Relaxed structures: Pm-3m Ca3SnO(100) on I4/mmm SrO2(001)

2 cells of Ca3SnO(100) on 4 of SrO2(001), with [001] along [110]; the film is strained by +3.9% and +3.9% in the plane and −1.8% along its normal. The learned potential PET-MAD placed the film on the substrate, for up to three pairs of terminations. DFT then relaxed up to 6 Å on each side of the interface, with the rest of the substrate held and the rest of the film rigid, and the same atoms of each slab alone.

The interface (30 Ca, 58 O, 10 Sn and 24 Sr atoms), relaxed in r2SCAN+rVV10:
122
Lattice="3.5317 3.5317 0 -7.0633 7.0633 0 0 0 57.6" pbc="T T F"
O -0.004 3.525 6.993
O -3.536 7.056 6.993
O -0.004 7.056 6.993
O -3.535 10.588 6.993
Sr -1.77 5.291 7.792
Sr 1.762 5.291 7.792
Sr -5.301 8.822 7.792
Sr -1.77 8.822 7.792
O -0.003 3.525 8.501
O -3.535 7.057 8.501
O -0.003 7.057 8.501
O -3.535 10.588 8.501
O 1.756 1.771 10.345
O -1.775 5.303 10.345
O 1.756 5.303 10.345
O -1.775 8.835 10.345
Sr -0.005 3.532 11.096
Sr 3.527 3.532 11.096
Sr -3.536 7.064 11.096
Sr -0.005 7.064 11.096
O -1.766 1.766 11.836
O 1.766 1.766 11.836
O -5.297 5.297 11.836
O -1.766 5.298 11.836
O 0 0 13.659
O -3.532 3.532 13.659
O 0 3.532 13.659
O -3.532 7.063 13.659
Sr -1.766 1.766 14.408
Sr 1.766 1.766 14.408
Sr -5.297 5.297 14.408
Sr -1.766 5.298 14.408
O 0 0 15.157
O -3.532 3.532 15.157
O 0 3.532 15.157
O -3.532 7.063 15.157
O -1.766 1.766 16.979
O 1.766 1.766 16.979
O -5.297 5.297 16.979
O -1.766 5.298 16.979
Sr 0 0 17.728
Sr -3.532 3.532 17.728
Sr 0 3.532 17.728
Sr -3.532 7.063 17.728
O -1.766 1.766 18.477
O 1.766 1.766 18.477
O -5.297 5.297 18.477
O -1.766 5.298 18.477
O 0 0 20.299
O -3.532 3.532 20.299
O 0 3.532 20.299
O -3.532 7.063 20.299
Sr -5.3 5.3 21.023
Sr -1.751 5.283 21.02
Sr -1.759 1.759 21.062
Sr 1.752 1.78 21.066
O -0.003 0.003 21.788
O -3.517 3.518 21.786
O -0.02 3.552 21.798
O -3.502 7.035 21.783
O 1.755 1.779 23.613
O -5.293 5.294 23.56
O -1.737 1.738 23.732
O -1.725 5.257 23.724
Sr -3.553 3.553 24.26
Sr -7.013 7.015 24.32
Sr -3.561 7.095 24.287
Sr 0.042 3.49 24.691
O -5.261 5.263 25.072
O -5.253 8.788 25.12
O -1.779 1.78 25.214
O -1.848 5.38 25.203
O -0.143 3.689 27.257
Ca -1.677 5.203 27.446
Ca 1.854 5.181 27.428
Sn -0.115 7.171 29.379
Ca 0.217 3.296 29.488
Ca -3.842 7.357 29.467
Sn 3.475 3.573 29.648
Ca -1.833 5.352 31.698
Ca 1.685 5.363 31.833
O -3.616 7.133 31.811
Ca -1.834 8.883 31.812
O -0.065 3.582 31.855
Ca 1.7 1.818 31.974
Ca -0.071 3.588 34.184
Sn 3.461 3.588 34.184
Ca -3.602 7.12 34.184
Sn -0.071 7.12 34.184
Ca 1.695 1.822 36.545
O -0.071 3.588 36.545
Ca -1.837 5.354 36.545
Ca 1.695 5.354 36.545
O -3.602 7.12 36.545
Ca -1.837 8.885 36.545
Ca -0.071 3.588 38.906
Sn 3.461 3.588 38.906
Ca -3.602 7.12 38.906
Sn -0.071 7.12 38.906
Ca 1.695 1.822 41.267
O -0.071 3.588 41.267
Ca -1.837 5.354 41.267
Ca 1.695 5.354 41.267
O -3.602 7.12 41.267
Ca -1.837 8.885 41.267
Ca -0.071 3.588 43.628
Sn 3.461 3.588 43.628
Ca -3.602 7.12 43.628
Sn -0.071 7.12 43.628
Ca -1.838 5.355 45.836
O -3.611 7.126 45.937
O -0.072 3.589 46.033
Ca 1.71 5.341 46.014
Ca -1.85 8.9 45.961
Ca 1.703 1.814 46.11
Sn -0.079 7.125 48.135
Ca -3.329 6.841 48.297
Ca -0.316 3.833 48.365
Sn 3.488 3.565 48.468
Ca -5.17 8.684 50.433
O -3.666 7.207 50.501
Ca -1.6 8.625 50.48

The strained slab of Pm-3m Ca3SnO(100) alone (30 Ca, 10 O and 10 Sn atoms), relaxed in r2SCAN+rVV10:
50
Lattice="3.5317 3.5317 0 -7.0633 7.0633 0 0 0 38.4" pbc="T T F"
O -0.057 3.814 7.622
Ca 1.86 5.049 7.628
Ca -1.635 5.204 7.736
Sn -3.619 3.657 9.677
Ca 0.177 3.3 9.801
Ca -3.854 7.361 9.753
Sn 3.453 3.583 9.958
Ca -1.845 5.369 11.995
Ca 1.673 5.369 12.132
O -3.624 7.145 12.1
Ca -1.851 8.9 12.1
O -0.084 3.6 12.159
Ca 1.688 1.83 12.261
Ca -0.085 3.602 14.478
Sn 3.446 3.602 14.478
Ca -3.617 7.133 14.478
Sn -0.085 7.133 14.478
Ca 1.681 1.836 16.839
O -0.085 3.602 16.839
Ca -1.851 5.367 16.839
Ca 1.68 5.367 16.839
O -3.617 7.133 16.839
Ca -1.851 8.899 16.839
Ca -0.085 3.602 19.2
Sn 3.446 3.602 19.2
Ca -3.617 7.133 19.2
Sn -0.085 7.133 19.2
Ca 1.681 1.836 21.561
O -0.085 3.602 21.561
Ca -1.851 5.367 21.561
Ca 1.68 5.367 21.561
O -3.617 7.133 21.561
Ca -1.851 8.899 21.561
Ca -0.085 3.602 23.922
Sn 3.446 3.602 23.922
Ca -3.617 7.133 23.922
Sn -0.085 7.133 23.922
Ca -1.853 5.369 26.13
O -3.625 7.14 26.231
O -0.086 3.602 26.327
Ca 1.696 5.354 26.307
Ca -1.864 8.913 26.255
Ca 1.689 1.828 26.404
Sn -0.093 7.139 28.429
Ca -3.343 6.854 28.591
Ca -0.33 3.847 28.659
Sn 3.473 3.578 28.762
Ca -5.185 8.698 30.727
O -3.68 7.221 30.795
Ca -1.615 8.639 30.774
